Relaxed structures: GaAs/In0.3125Ga0.6875P on Al0.75Ga0.25As(001)

Each layer is strained to the substrate's lattice, and an alloy is one quasirandom cell.

Bulk In0.3125Ga0.6875P, strained in its (001) plane (11 Ga, 5 In and 16 P atoms), relaxed in r2SCAN+rVV10:
32
Lattice="8.0073 0 0 0 8.0073 0 0 0 10.9918" pbc="T T T"
In 0.005 4.039 0.687
Ga 4.004 4.047 0.687
In 0.007 7.968 0.686
In 3.999 7.977 0.685
P 2.097 4.003 2.148
P 5.911 4.116 2.084
P 2.004 0.004 2.238
P 6.007 7.9 2.176
Ga 2.021 2.018 3.527
In 5.991 2.025 3.512
Ga 2.02 5.991 3.51
Ga 5.989 5.987 3.508
P 4.017 6.003 4.836
P 7.994 5.986 4.813
P 0.093 2.011 4.918
P 3.913 2.002 4.944
Ga 0 4.032 6.18
Ga 4.002 4.036 6.183
Ga 0.001 7.97 6.183
Ga 4.001 7.972 6.185
P 2.002 4.107 7.449
P 5.988 0 7.528
P 6.003 4.002 7.503
P 2.014 7.901 7.475
Ga 2.017 5.987 8.844
Ga 5.988 5.988 8.845
In 2.022 2.017 8.859
Ga 5.985 2.02 8.86
P 0.011 6.003 10.102
P 7.907 2 10.215
P 3.988 5.916 10.192
P 4.1 2.103 10.307

A superlattice of the two layers (24 As, 39 Ga, 9 In and 24 P atoms), relaxed in r2SCAN:
96
Lattice="8.0073 0 0 0 8.0073 0 0 0 33.4098" pbc="T T T"
Ga 0.03 4.017 0.745
Ga 0.028 7.993 0.701
Ga 3.98 7.993 0.75
Ga 3.98 4.019 0.76
As 6.018 0 2.107
As 6.012 4.003 2.124
As 2.001 4.023 2.179
As 1.992 7.987 2.16
Ga 1.999 1.998 3.542
Ga 6.01 1.998 3.526
Ga 6.011 6.008 3.525
Ga 1.999 6.009 3.581
As 4.009 1.998 4.938
As 8.004 2 4.943
As 4.018 6.007 4.95
As 7.995 6.006 4.956
Ga 4.009 0.002 6.35
Ga 4.009 4 6.349
Ga 8.003 4 6.35
Ga 8.003 0.002 6.35
As 2.001 8.006 7.747
As 6.007 0.001 7.754
As 1.999 4.003 7.752
As 6.008 4.001 7.758
Ga 1.998 1.998 9.155
Ga 6.009 1.998 9.156
Ga 1.998 6.008 9.156
Ga 6.009 6.008 9.158
As 4.005 1.999 10.546
As 8.004 1.99 10.566
As 4.004 6.007 10.551
As 8.006 6.016 10.572
Ga 4.006 4 11.942
Ga 4.006 0.003 11.951
Ga 8.003 0.003 12.002
Ga 8.002 3.999 11.952
As 2.006 3.992 13.333
As 2.027 0.009 13.377
As 5.976 0.002 13.395
As 5.998 4 13.353
Ga 2.021 5.984 14.733
Ga 2.024 2.021 14.777
Ga 5.978 2.021 14.789
Ga 5.976 5.985 14.78
As 0.003 2.003 16.128
As 0.019 6.002 16.089
As 3.995 2.1 16.232
As 3.972 5.912 16.192
In 0.027 4.021 17.733
Ga 3.972 4.027 17.745
In 0.034 7.987 17.729
In 3.971 7.992 17.73
P 5.91 4.097 19.101
P 2.09 4.002 19.218
P 6.007 7.913 19.186
P 2.003 0.005 19.304
In 5.99 2.021 20.546
Ga 5.988 5.988 20.513
Ga 2.018 2.017 20.582
Ga 2.017 5.992 20.563
P 7.983 5.987 21.837
P 4.026 6.003 21.86
P 0.086 2.012 21.954
P 3.917 2.002 21.978
Ga 4.006 4.038 23.205
Ga 8.004 4.035 23.203
Ga 4.005 7.971 23.208
Ga 8.004 7.969 23.205
P 5.989 0.001 24.546
P 6.004 4.004 24.523
P 2.002 4.109 24.464
P 2.013 7.901 24.488
In 2.021 2.016 25.872
Ga 5.988 2.021 25.871
Ga 2.016 5.989 25.853
Ga 5.991 5.99 25.855
P 0.011 6.004 27.108
P 7.905 1.999 27.227
P 3.991 5.918 27.191
P 4.104 2.102 27.312
In 0.004 4.043 28.682
Ga 4.009 4.051 28.668
In 0.005 7.964 28.684
In 4.006 7.974 28.675
P 2.105 4.009 30.117
P 5.907 4.128 30.074
P 2.01 0.003 30.216
P 6.006 7.889 30.176
Ga 2.031 2.025 31.483
In 5.989 2.03 31.48
Ga 2.027 5.989 31.48
Ga 5.985 5.983 31.522
P 0.014 5.979 32.793
P 3.994 6.001 32.839
P 0.104 2.025 32.858
P 3.909 2.007 32.906
